Relaxed structures from a DFT study of N at the (11-21)[1-100] symmetric tilt grain boundary in hcp Ru

They can include metastable forms and reference structures, such as a clean host or a free molecule. Learned potentials proposed many of the starting structures, and made any amorphous part.

A periodic cell (NRu160), relaxed in r2SCAN with the first 28 atoms held:
161
Lattice="9.3673 0 0 -4.6836 8.9433 0 0 0 25.8807" pbc="T T T"
Ru 2.342 2.517 0
Ru 7.025 2.517 0
Ru 0 6.989 0
Ru 4.684 6.989 0
Ru 1.033 0.376 0.723
Ru 5.717 0.376 0.723
Ru -1.309 4.848 0.723
Ru 3.375 4.848 0.723
Ru 0.158 2.822 1.337
Ru 4.842 2.822 1.337
Ru -2.184 7.294 1.337
Ru 2.5 7.294 1.337
Ru 3.35 0.806 1.944
Ru 8.034 0.806 1.944
Ru 1.008 5.278 1.944
Ru 5.692 5.278 1.944
Ru 1.333 0.806 23.937
Ru 6.017 0.806 23.937
Ru -1.008 5.278 23.937
Ru 3.675 5.278 23.937
Ru -0.158 2.822 24.543
Ru 4.526 2.822 24.543
Ru -2.5 7.294 24.543
Ru 2.184 7.294 24.543
Ru 3.65 0.376 25.157
Ru 8.334 0.376 25.157
Ru 1.309 4.848 25.157
Ru 5.992 4.848 25.157
Ru 2.499 3.226 2.602
Ru 7.183 3.226 2.603
Ru 0.157 7.697 2.602
Ru 4.84 7.697 2.603
Ru 0.976 1.198 3.241
Ru 5.659 1.197 3.242
Ru -1.366 5.669 3.241
Ru 3.317 5.669 3.242
Ru 0.193 3.65 3.879
Ru 4.876 3.651 3.879
Ru -2.15 8.122 3.878
Ru 2.534 8.122 3.879
Ru 3.314 1.619 4.53
Ru 7.998 1.618 4.53
Ru 0.973 6.091 4.529
Ru 5.657 6.09 4.528
Ru 2.533 4.061 5.178
Ru 7.217 4.058 5.176
Ru 0.192 8.532 5.18
Ru 4.875 8.531 5.177
Ru 0.977 2.028 5.822
Ru 5.661 2.027 5.823
Ru -1.364 6.498 5.818
Ru 3.321 6.499 5.819
Ru 0.191 4.468 6.454
Ru 4.875 4.465 6.457
Ru -2.15 8.937 6.455
Ru 2.532 8.935 6.458
Ru 3.322 2.433 7.091
Ru 8.007 2.429 7.092
Ru 0.981 6.901 7.095
Ru 5.665 6.903 7.092
Ru 0.198 0.4 7.736
Ru 4.879 0.397 7.739
Ru -2.143 4.869 7.731
Ru 2.544 4.873 7.737
Ru 0.979 2.841 8.382
Ru 5.662 2.841 8.386
Ru -1.365 7.313 8.38
Ru 3.327 7.307 8.384
Ru 2.541 0.816 9.03
Ru 7.225 0.808 9.036
Ru 0.201 5.276 9.039
Ru 4.894 5.285 9.037
Ru -1.366 3.257 9.674
Ru 3.338 3.256 9.675
Ru -3.699 7.737 9.667
Ru 0.994 7.731 9.678
Ru 0.154 1.242 10.291
Ru 4.853 1.236 10.316
Ru -2.152 5.696 10.294
Ru 2.53 5.7 10.316
Ru -1.306 8.129 10.945
Ru 1.029 3.64 10.977
Ru 5.706 3.65 10.979
Ru 3.342 8.123 10.965
Ru 2.544 1.642 11.583
Ru 7.188 1.614 11.598
Ru 4.834 6.03 11.62
Ru 0.208 6.09 11.558
Ru -3.645 8.645 12.141
Ru -1.276 4.063 12.19
Ru 3.36 4.061 12.218
Ru 1.026 8.547 12.207
Ru -2.123 6.384 12.842
Ru -0.001 1.956 12.934
Ru 4.705 1.954 12.935
Ru 2.317 6.422 12.933
N 5.495 7.074 13.221
Ru 1.285 4.094 13.655
Ru 6.002 4.105 13.656
Ru -0.994 8.586 13.679
Ru 3.585 8.616 13.656
Ru 2.171 1.647 14.276
Ru 6.865 1.671 14.29
Ru -0.151 6.137 14.315
Ru 4.387 6.05 14.408
Ru 3.663 3.646 14.907
Ru -1.017 3.677 14.892
Ru 1.329 8.148 14.905
Ru -3.368 8.155 14.927
Ru 4.521 1.249 15.57
Ru -0.159 1.258 15.564
Ru -2.502 5.704 15.581
Ru 2.15 5.712 15.582
Ru 1.357 3.274 16.201
Ru 6.037 3.281 16.197
Ru -0.998 7.757 16.201
Ru 3.677 7.765 16.232
Ru 2.148 0.842 16.849
Ru 6.82 0.833 16.844
Ru -0.21 5.299 16.843
Ru 4.476 5.288 16.858
Ru -0.981 2.856 17.49
Ru 3.704 2.857 17.498
Ru -3.321 7.338 17.485
Ru 1.356 7.33 17.498
Ru -0.195 0.416 18.148
Ru 4.488 0.414 18.143
Ru -2.547 4.889 18.139
Ru 2.139 4.883 18.148
Ru 1.36 2.446 18.788
Ru 6.045 2.447 18.79
Ru -0.985 6.919 18.788
Ru 3.702 6.916 18.789
Ru 2.149 0.005 19.421
Ru 6.833 0.006 19.423
Ru -0.195 4.477 19.425
Ru 4.49 4.475 19.437
Ru -0.981 2.041 20.056
Ru 3.703 2.038 20.059
Ru -3.324 6.51 20.062
Ru 1.36 6.512 20.058
Ru 2.147 4.069 20.703
Ru 6.834 4.071 20.702
Ru -0.193 8.54 20.701
Ru 4.49 8.542 20.701
Ru 6.052 1.627 21.349
Ru -0.974 6.099 21.35
Ru 1.368 1.627 21.351
Ru 3.708 6.1 21.353
Ru -0.195 3.656 22
Ru 4.489 3.656 22.001
Ru -2.536 8.127 22
Ru 2.148 8.128 22
Ru 3.707 1.202 22.639
Ru 8.39 1.204 22.639
Ru 1.364 5.675 22.639
Ru 6.049 5.676 22.638
Ru 2.182 3.228 23.279
Ru 6.866 3.228 23.28
Ru -0.16 7.7 23.278
Ru 4.524 7.7 23.279

A periodic cell (NRu160), relaxed in r2SCAN with the first 28 atoms held:
161
Lattice="9.3673 0 0 -4.6836 8.9433 0 0 0 25.8807" pbc="T T T"
Ru 2.342 2.517 0
Ru 7.025 2.517 0
Ru 0 6.989 0
Ru 4.684 6.989 0
Ru 1.033 0.376 0.723
Ru 5.717 0.376 0.723
Ru -1.309 4.848 0.723
Ru 3.375 4.848 0.723
Ru 0.158 2.822 1.337
Ru 4.842 2.822 1.337
Ru -2.184 7.294 1.337
Ru 2.5 7.294 1.337
Ru 3.35 0.806 1.944
Ru 8.034 0.806 1.944
Ru 1.008 5.278 1.944
Ru 5.692 5.278 1.944
Ru 1.333 0.806 23.937
Ru 6.017 0.806 23.937
Ru -1.008 5.278 23.937
Ru 3.675 5.278 23.937
Ru -0.158 2.822 24.543
Ru 4.526 2.822 24.543
Ru -2.5 7.294 24.543
Ru 2.184 7.294 24.543
Ru 3.65 0.376 25.157
Ru 8.334 0.376 25.157
Ru 1.309 4.848 25.157
Ru 5.992 4.848 25.157
Ru 2.497 3.233 2.601
Ru 7.181 3.232 2.601
Ru 0.155 7.705 2.602
Ru 4.838 7.704 2.601
Ru 0.97 1.209 3.243
Ru 5.654 1.209 3.242
Ru -1.372 5.68 3.243
Ru 3.312 5.681 3.243
Ru 0.188 3.665 3.88
Ru 4.872 3.665 3.879
Ru -2.155 8.138 3.875
Ru 2.53 8.136 3.881
Ru 3.308 1.636 4.53
Ru 7.991 1.636 4.53
Ru 0.967 6.11 4.529
Ru 5.649 6.109 4.528
Ru 2.525 4.083 5.179
Ru 7.209 4.08 5.177
Ru 0.182 8.551 5.174
Ru 4.867 8.555 5.181
Ru 0.97 2.055 5.822
Ru 5.652 2.053 5.823
Ru -1.373 6.523 5.808
Ru 3.309 6.526 5.823
Ru 2.525 0.022 6.454
Ru 7.205 0.025 6.453
Ru 0.181 4.496 6.454
Ru 4.863 4.497 6.452
Ru 3.312 2.468 7.088
Ru 7.994 2.461 7.093
Ru 0.962 6.938 7.098
Ru 5.649 6.933 7.09
Ru 0.185 0.432 7.735
Ru -2.155 4.91 7.732
Ru 2.524 4.906 7.737
Ru 4.872 0.442 7.754
Ru 0.965 2.882 8.387
Ru 5.657 2.896 8.374
Ru -1.379 7.345 8.391
Ru 3.302 7.348 8.39
Ru 2.516 0.867 9
Ru 7.199 0.852 9.041
Ru 0.186 5.323 9.042
Ru 4.874 5.316 9.042
Ru -1.358 3.312 9.661
Ru 3.321 3.323 9.673
Ru -3.701 7.775 9.664
Ru 0.996 7.752 9.66
Ru 0.158 1.281 10.328
Ru 4.871 1.267 10.258
Ru -2.196 5.705 10.309
Ru 2.49 5.745 10.323
Ru -1.465 8.091 10.878
Ru 1.002 3.732 10.985
Ru 5.697 3.686 10.999
Ru 3.352 8.167 10.969
Ru 2.422 1.729 11.575
Ru 7.272 1.718 11.559
Ru 4.848 6.148 11.574
Ru 0.174 6.183 11.6
N 4.161 0.463 11.993
Ru -1.281 4.137 12.232
Ru 3.393 4.139 12.237
Ru -3.652 8.572 12.246
Ru 1.274 8.654 12.356
Ru 0.003 1.951 12.95
Ru -2.419 6.389 12.984
Ru 2.312 6.413 12.989
Ru 4.582 2.016 13.105
Ru 6.023 4.047 13.684
Ru 1.327 4.053 13.678
Ru -1.043 8.437 13.674
Ru 3.662 8.527 13.675
Ru 2.179 1.602 14.299
Ru 6.862 1.595 14.283
Ru -0.154 6.059 14.279
Ru 4.534 6.064 14.27
Ru -1.009 3.625 14.899
Ru 3.663 3.639 14.937
Ru -3.338 8.099 14.915
Ru 1.343 8.089 14.929
Ru -0.168 1.203 15.562
Ru 4.522 1.213 15.588
Ru -2.498 5.672 15.563
Ru 2.172 5.681 15.576
Ru 1.369 3.229 16.201
Ru 6.058 3.235 16.207
Ru -0.963 7.703 16.215
Ru 3.711 7.7 16.197
Ru 6.837 0.783 16.849
Ru -0.189 5.255 16.846
Ru 4.497 5.26 16.847
Ru 2.156 0.78 16.851
Ru -0.968 2.815 17.494
Ru 3.719 2.82 17.5
Ru -3.305 7.29 17.497
Ru 1.373 7.286 17.509
Ru -0.184 0.378 18.138
Ru -2.524 4.848 18.146
Ru 2.157 4.848 18.145
Ru 4.5 0.378 18.152
Ru 1.371 2.411 18.786
Ru 6.055 2.412 18.789
Ru -0.97 6.883 18.788
Ru 3.715 6.887 18.786
Ru -0.182 4.448 19.422
Ru 4.501 4.449 19.421
Ru -2.523 8.919 19.425
Ru 2.16 8.919 19.424
Ru -0.969 2.014 20.056
Ru 3.713 2.014 20.062
Ru -3.313 6.487 20.06
Ru 1.373 6.484 20.062
Ru 2.157 4.047 20.703
Ru 6.841 4.046 20.702
Ru -0.185 8.518 20.706
Ru 4.498 8.519 20.703
Ru 1.375 1.608 21.35
Ru 6.058 1.608 21.351
Ru -0.967 6.079 21.352
Ru 3.717 6.079 21.35
Ru -0.188 3.641 22.001
Ru 4.496 3.642 22.003
Ru -2.53 8.112 22.002
Ru 2.155 8.113 22.003
Ru 3.71 1.192 22.639
Ru 8.395 1.191 22.638
Ru 1.369 5.663 22.637
Ru 6.053 5.663 22.638
Ru 2.186 3.22 23.277
Ru 6.87 3.22 23.278
Ru -0.156 7.692 23.277
Ru 4.528 7.692 23.278

A periodic cell (NRu160), relaxed in r2SCAN with the first 28 atoms held:
161
Lattice="9.3673 0 0 -4.6836 8.9433 0 0 0 25.8807" pbc="T T T"
Ru 2.342 2.517 0
Ru 7.025 2.517 0
Ru 0 6.989 0
Ru 4.684 6.989 0
Ru 1.033 0.376 0.723
Ru 5.717 0.376 0.723
Ru -1.309 4.848 0.723
Ru 3.375 4.848 0.723
Ru 0.158 2.822 1.337
Ru 4.842 2.822 1.337
Ru -2.184 7.294 1.337
Ru 2.5 7.294 1.337
Ru 3.35 0.806 1.944
Ru 8.034 0.806 1.944
Ru 1.008 5.278 1.944
Ru 5.692 5.278 1.944
Ru 1.333 0.806 23.937
Ru 6.017 0.806 23.937
Ru -1.008 5.278 23.937
Ru 3.675 5.278 23.937
Ru -0.158 2.822 24.543
Ru 4.526 2.822 24.543
Ru -2.5 7.294 24.543
Ru 2.184 7.294 24.543
Ru 3.65 0.376 25.157
Ru 8.334 0.376 25.157
Ru 1.309 4.848 25.157
Ru 5.992 4.848 25.157
Ru 2.492 3.219 2.602
Ru 7.175 3.219 2.602
Ru 0.15 7.691 2.603
Ru 4.833 7.69 2.603
Ru 0.968 1.187 3.242
Ru 5.651 1.187 3.243
Ru -1.374 5.659 3.242
Ru 3.309 5.659 3.243
Ru 0.181 3.638 3.878
Ru 4.863 3.637 3.877
Ru -2.161 8.109 3.878
Ru 2.522 8.108 3.878
Ru 3.3 1.602 4.53
Ru 7.984 1.602 4.528
Ru 0.959 6.074 4.531
Ru 5.643 6.074 4.531
Ru 2.515 4.04 5.179
Ru 7.198 4.041 5.175
Ru 0.174 8.511 5.179
Ru 4.858 8.511 5.179
Ru 0.959 2.006 5.822
Ru 5.641 2.005 5.819
Ru -1.384 6.478 5.822
Ru 3.299 6.477 5.822
Ru 0.167 4.441 6.456
Ru 4.851 4.441 6.459
Ru -2.173 8.913 6.461
Ru 2.51 8.911 6.456
Ru 3.295 2.402 7.095
Ru 7.98 2.4 7.081
Ru 0.957 6.874 7.097
Ru 5.641 6.876 7.095
Ru 0.17 0.367 7.734
Ru 4.854 0.367 7.737
Ru -2.173 4.84 7.732
Ru 2.508 4.841 7.737
Ru 0.945 2.809 8.387
Ru 5.629 2.803 8.377
Ru -1.388 7.281 8.383
Ru 3.294 7.278 8.387
Ru 2.508 0.771 9.041
Ru 7.195 0.771 9.028
Ru 4.845 5.246 9.03
Ru 0.17 5.255 9.04
Ru -1.395 3.2 9.649
Ru 3.284 3.213 9.681
Ru -3.733 7.69 9.68
Ru 0.961 7.693 9.681
Ru 0.147 1.188 10.322
Ru 4.831 1.18 10.311
Ru -2.209 5.67 10.29
Ru 2.49 5.663 10.325
Ru 5.629 3.596 10.939
Ru 0.994 3.599 10.953
Ru -1.339 8.086 10.974
Ru 3.34 8.079 10.97
Ru 2.478 1.582 11.622
Ru 7.152 1.558 11.591
Ru 0.111 6.047 11.613
Ru 4.826 6.05 11.613
Ru -1.473 3.949 12.076
Ru 3.376 4.031 12.207
Ru -3.668 8.503 12.208
Ru 0.994 8.496 12.208
Ru 0.068 1.92 12.891
Ru 4.719 1.926 12.917
Ru -2.319 6.436 12.905
Ru 2.442 6.425 12.883
N -0.25 4.788 13.251
Ru 5.914 4.14 13.632
Ru 1.444 4.063 13.705
Ru -1.061 8.605 13.658
Ru 3.643 8.601 13.656
Ru 2.218 1.693 14.321
Ru 6.873 1.699 14.283
Ru 4.519 6.171 14.316
Ru -0.124 6.289 14.397
Ru -0.998 3.684 14.875
Ru -3.344 8.17 14.897
Ru 1.388 8.211 14.907
Ru 3.752 3.688 14.952
Ru -0.137 1.288 15.553
Ru 4.556 1.27 15.565
Ru -2.499 5.759 15.566
Ru 2.227 5.761 15.584
Ru 1.391 3.312 16.224
Ru 6.08 3.318 16.193
Ru -0.987 7.816 16.246
Ru 3.721 7.797 16.209
Ru 2.155 0.869 16.846
Ru 6.861 0.864 16.842
Ru 4.522 5.337 16.848
Ru -0.176 5.345 16.857
Ru -0.943 2.896 17.484
Ru 3.734 2.885 17.49
Ru -3.296 7.361 17.494
Ru 1.387 7.365 17.496
Ru -0.173 0.446 18.142
Ru -2.508 4.912 18.141
Ru 2.168 4.916 18.146
Ru 4.512 0.446 18.151
Ru 1.387 2.473 18.791
Ru 6.074 2.476 18.786
Ru -0.958 6.946 18.792
Ru 3.724 6.943 18.787
Ru 2.171 0.03 19.428
Ru 6.854 0.032 19.425
Ru -0.171 4.5 19.426
Ru 4.513 4.499 19.424
Ru -0.961 2.061 20.057
Ru 3.722 2.063 20.063
Ru -3.304 6.531 20.057
Ru 1.381 6.532 20.059
Ru 2.165 4.088 20.705
Ru 6.85 4.088 20.703
Ru -0.177 8.56 20.703
Ru 4.507 8.559 20.701
Ru 6.066 1.644 21.349
Ru 3.723 6.115 21.349
Ru 1.381 1.642 21.351
Ru -0.96 6.113 21.352
Ru -0.183 3.667 22.003
Ru 4.5 3.669 22.002
Ru -2.526 8.14 22.001
Ru 2.157 8.14 22.001
Ru 3.716 1.212 22.639
Ru 8.399 1.213 22.637
Ru 1.374 5.684 22.639
Ru 6.058 5.684 22.638
Ru 2.188 3.234 23.28
Ru 6.871 3.234 23.279
Ru -0.155 7.706 23.28
Ru 4.528 7.706 23.279

A periodic cell (NRu160), relaxed in r2SCAN with the first 28 atoms held:
161
Lattice="9.3673 0 0 -4.6836 8.9433 0 0 0 25.8807" pbc="T T T"
Ru 2.342 2.517 0
Ru 7.025 2.517 0
Ru 0 6.989 0
Ru 4.684 6.989 0
Ru 1.033 0.376 0.723
Ru 5.717 0.376 0.723
Ru -1.309 4.848 0.723
Ru 3.375 4.848 0.723
Ru 0.158 2.822 1.337
Ru 4.842 2.822 1.337
Ru -2.184 7.294 1.337
Ru 2.5 7.294 1.337
Ru 3.35 0.806 1.944
Ru 8.034 0.806 1.944
Ru 1.008 5.278 1.944
Ru 5.692 5.278 1.944
Ru 1.333 0.806 23.937
Ru 6.017 0.806 23.937
Ru -1.008 5.278 23.937
Ru 3.675 5.278 23.937
Ru -0.158 2.822 24.543
Ru 4.526 2.822 24.543
Ru -2.5 7.294 24.543
Ru 2.184 7.294 24.543
Ru 3.65 0.376 25.157
Ru 8.334 0.376 25.157
Ru 1.309 4.848 25.157
Ru 5.992 4.848 25.157
Ru 2.497 3.23 2.603
Ru 7.18 3.231 2.6
Ru 0.155 7.702 2.602
Ru 4.84 7.701 2.603
Ru 0.972 1.205 3.24
Ru 5.655 1.204 3.243
Ru -1.371 5.676 3.243
Ru 3.313 5.675 3.243
Ru 0.188 3.657 3.878
Ru 4.872 3.658 3.879
Ru -2.153 8.131 3.878
Ru 2.53 8.13 3.877
Ru 3.309 1.63 4.532
Ru 7.993 1.627 4.521
Ru 0.968 6.102 4.528
Ru 5.651 6.1 4.53
Ru 2.525 4.073 5.18
Ru 7.213 4.073 5.179
Ru 0.188 8.546 5.182
Ru 4.866 8.544 5.169
Ru 0.967 2.04 5.818
Ru 5.654 2.044 5.816
Ru -1.37 6.518 5.819
Ru 3.311 6.514 5.822
Ru 2.525 0.009 6.457
Ru 7.211 0.012 6.457
Ru 0.184 4.489 6.45
Ru 4.866 4.48 6.457
Ru 3.31 2.446 7.092
Ru 7.994 2.455 7.106
Ru 0.973 6.918 7.094
Ru 5.65 6.927 7.089
Ru 4.87 0.415 7.732
Ru -2.163 4.912 7.727
Ru 2.535 4.892 7.741
Ru 0.192 0.419 7.752
Ru 0.988 2.874 8.348
Ru 5.664 2.853 8.382
Ru -1.379 7.326 8.398
Ru 3.312 7.329 8.388
Ru 2.517 0.831 9.043
Ru 7.198 0.799 9.022
Ru 0.191 5.321 9.034
Ru 4.875 5.314 9.028
Ru -1.425 3.274 9.566
Ru 3.333 3.286 9.702
Ru -3.703 7.731 9.684
Ru 0.977 7.764 9.664
Ru 0.231 1.203 10.245
Ru 4.84 1.243 10.326
Ru 2.499 5.757 10.328
Ru -2.187 5.72 10.351
Ru 1.135 3.714 10.978
Ru 5.616 3.699 10.962
Ru -1.339 8.132 10.997
Ru 3.348 8.153 11.007
N -0.612 2.747 11.317
Ru 2.554 1.611 11.631
Ru 7.055 1.706 11.648
Ru 4.841 6.128 11.595
Ru 0.181 6.182 11.569
Ru 3.368 4.101 12.225
Ru -3.658 8.569 12.214
Ru 1.061 8.569 12.253
Ru -1.161 4.216 12.468
Ru 4.726 1.956 12.918
Ru -0.013 1.875 13.04
Ru 2.32 6.413 12.97
Ru -2.415 6.462 12.996
Ru 1.318 4.059 13.693
Ru 5.994 4.086 13.654
Ru 3.647 8.528 13.697
Ru -1.034 8.568 13.668
Ru 2.171 1.63 14.308
Ru 6.866 1.622 14.313
Ru -0.171 6.078 14.268
Ru 4.535 6.094 14.279
Ru 3.69 3.644 14.909
Ru -3.353 8.117 14.91
Ru 1.325 8.113 14.904
Ru -1.015 3.664 14.964
Ru -0.16 1.222 15.593
Ru 4.528 1.223 15.571
Ru -2.508 5.709 15.572
Ru 2.172 5.692 15.558
Ru 6.047 3.249 16.207
Ru 1.367 3.253 16.221
Ru -0.973 7.723 16.194
Ru 3.709 7.722 16.208
Ru 2.153 0.805 16.85
Ru 4.488 5.272 16.844
Ru 6.834 0.8 16.852
Ru -0.19 5.28 16.853
Ru -0.968 2.832 17.517
Ru 3.715 2.835 17.494
Ru -3.313 7.303 17.495
Ru 1.373 7.306 17.495
Ru 4.496 0.393 18.138
Ru -2.53 4.864 18.149
Ru 2.156 4.865 18.146
Ru -0.188 0.39 18.153
Ru 1.368 2.425 18.792
Ru 6.054 2.425 18.788
Ru -0.973 6.9 18.788
Ru 3.712 6.898 18.789
Ru -0.184 4.463 19.426
Ru 4.5 4.459 19.42
Ru -2.526 8.931 19.425
Ru 2.158 8.93 19.426
Ru -0.973 2.023 20.066
Ru 3.712 2.024 20.059
Ru -3.314 6.497 20.059
Ru 1.369 6.498 20.058
Ru 2.155 4.057 20.703
Ru 6.839 4.056 20.703
Ru -0.187 8.528 20.703
Ru 4.497 8.526 20.706
Ru 3.715 6.086 21.35
Ru 1.374 1.615 21.353
Ru 6.056 1.615 21.352
Ru -0.968 6.089 21.351
Ru -0.189 3.647 22.004
Ru 4.494 3.646 22.002
Ru -2.531 8.118 22.002
Ru 2.153 8.118 22.001
Ru 3.71 1.197 22.639
Ru 8.393 1.197 22.638
Ru 1.368 5.668 22.638
Ru 6.051 5.667 22.638
Ru 2.186 3.224 23.279
Ru 6.869 3.224 23.279
Ru -0.157 7.695 23.278
Ru 4.527 7.694 23.277

A periodic cell (NRu160), relaxed in r2SCAN with the first 28 atoms held:
161
Lattice="9.3673 0 0 -4.6836 8.9433 0 0 0 25.8807" pbc="T T T"
Ru 2.342 2.517 0
Ru 7.025 2.517 0
Ru 0 6.989 0
Ru 4.684 6.989 0
Ru 1.033 0.376 0.723
Ru 5.717 0.376 0.723
Ru -1.309 4.848 0.723
Ru 3.375 4.848 0.723
Ru 0.158 2.822 1.337
Ru 4.842 2.822 1.337
Ru -2.184 7.294 1.337
Ru 2.5 7.294 1.337
Ru 3.35 0.806 1.944
Ru 8.034 0.806 1.944
Ru 1.008 5.278 1.944
Ru 5.692 5.278 1.944
Ru 1.333 0.806 23.937
Ru 6.017 0.806 23.937
Ru -1.008 5.278 23.937
Ru 3.675 5.278 23.937
Ru -0.158 2.822 24.543
Ru 4.526 2.822 24.543
Ru -2.5 7.294 24.543
Ru 2.184 7.294 24.543
Ru 3.65 0.376 25.157
Ru 8.334 0.376 25.157
Ru 1.309 4.848 25.157
Ru 5.992 4.848 25.157
Ru 2.498 3.23 2.601
Ru 7.182 3.229 2.602
Ru 0.157 7.702 2.602
Ru 4.841 7.702 2.601
Ru 0.975 1.202 3.238
Ru 5.658 1.205 3.244
Ru -1.369 5.676 3.243
Ru 3.315 5.678 3.242
Ru 0.192 3.659 3.881
Ru 4.873 3.66 3.88
Ru -2.154 8.13 3.872
Ru 2.534 8.132 3.883
Ru 3.306 1.629 4.528
Ru 7.994 1.633 4.528
Ru 0.97 6.105 4.528
Ru 5.654 6.101 4.529
Ru 2.532 4.08 5.177
Ru 7.214 4.072 5.184
Ru 0.189 8.545 5.18
Ru 4.874 8.544 5.178
Ru 0.97 2.048 5.834
Ru 5.658 2.042 5.823
Ru -1.372 6.518 5.823
Ru 3.316 6.515 5.828
Ru 0.181 4.5 6.448
Ru 2.532 0.012 6.47
Ru 7.213 0.011 6.462
Ru 4.874 4.486 6.457
Ru 8.014 2.449 7.097
Ru 3.337 2.464 7.06
Ru 0.972 6.915 7.103
Ru 5.659 6.917 7.094
Ru 0.168 0.391 7.72
Ru 4.864 0.417 7.733
Ru -2.155 4.891 7.741
Ru 2.534 4.901 7.744
Ru 0.926 2.862 8.308
Ru 5.649 2.867 8.405
Ru -1.367 7.312 8.396
Ru 3.308 7.327 8.401
Ru 2.601 0.782 8.957
Ru 4.889 5.337 9.041
Ru 7.217 0.831 9.057
Ru 0.196 5.308 9.057
Ru -1.394 3.316 9.692
Ru 3.429 3.327 9.704
Ru -3.705 7.758 9.687
Ru 0.976 7.752 9.69
N 1.767 2.226 10.087
Ru 4.885 1.229 10.342
Ru -2.19 5.741 10.339
Ru 2.499 5.742 10.349
Ru 0.048 1.243 10.359
Ru 5.684 3.673 10.988
Ru -1.341 8.144 10.996
Ru 3.345 8.135 11.023
Ru 0.997 3.729 11.137
Ru 7.191 1.681 11.596
Ru 4.857 6.146 11.586
Ru 0.161 6.174 11.592
Ru 2.555 1.576 11.763
Ru -1.275 4.128 12.247
Ru 1.056 8.583 12.242
Ru 3.446 4.145 12.292
Ru -3.674 8.543 12.261
Ru 4.712 1.958 12.946
Ru -0.085 1.933 13.029
Ru -2.361 6.423 12.966
Ru 2.29 6.42 12.989
Ru 1.304 4.061 13.681
Ru 5.992 4.074 13.672
Ru 3.635 8.528 13.694
Ru -1.041 8.569 13.669
Ru 2.143 1.631 14.328
Ru 6.875 1.627 14.295
Ru -0.158 6.095 14.277
Ru 4.514 6.082 14.276
Ru 3.662 3.641 14.907
Ru -1.014 3.653 14.925
Ru -3.357 8.109 14.907
Ru 1.313 8.121 14.904
Ru -0.16 1.221 15.576
Ru 4.511 1.227 15.575
Ru -2.514 5.697 15.567
Ru 2.171 5.694 15.564
Ru 6.048 3.248 16.201
Ru 1.362 3.257 16.227
Ru -0.983 7.723 16.196
Ru 3.705 7.721 16.207
Ru 6.824 0.8 16.845
Ru -0.199 5.278 16.846
Ru 4.487 5.267 16.838
Ru 2.146 0.798 16.851
Ru -0.977 2.833 17.498
Ru 3.708 2.832 17.504
Ru -3.319 7.303 17.495
Ru 1.367 7.302 17.495
Ru -0.192 0.389 18.149
Ru 4.492 0.389 18.141
Ru -2.535 4.863 18.143
Ru 2.153 4.865 18.149
Ru 1.364 2.425 18.79
Ru 6.048 2.424 18.786
Ru -0.978 6.898 18.787
Ru 3.708 6.896 18.785
Ru -0.189 4.46 19.421
Ru 4.497 4.459 19.421
Ru -2.53 8.928 19.427
Ru 2.154 8.93 19.422
Ru -0.976 2.024 20.06
Ru 3.708 2.023 20.059
Ru -3.318 6.494 20.057
Ru 1.366 6.497 20.058
Ru 2.152 4.056 20.703
Ru 6.836 4.056 20.701
Ru -0.19 8.527 20.702
Ru 4.494 8.527 20.702
Ru 6.055 1.615 21.35
Ru -0.97 6.087 21.349
Ru 1.371 1.615 21.351
Ru 3.713 6.087 21.35
Ru -0.191 3.647 22.001
Ru 4.493 3.646 22
Ru -2.533 8.118 21.999
Ru 2.15 8.119 22.001
Ru 3.708 1.196 22.638
Ru 8.392 1.196 22.638
Ru 1.367 5.668 22.638
Ru 6.05 5.667 22.638
Ru 2.184 3.224 23.277
Ru 6.868 3.224 23.278
Ru -0.158 7.695 23.278
Ru 4.526 7.695 23.278
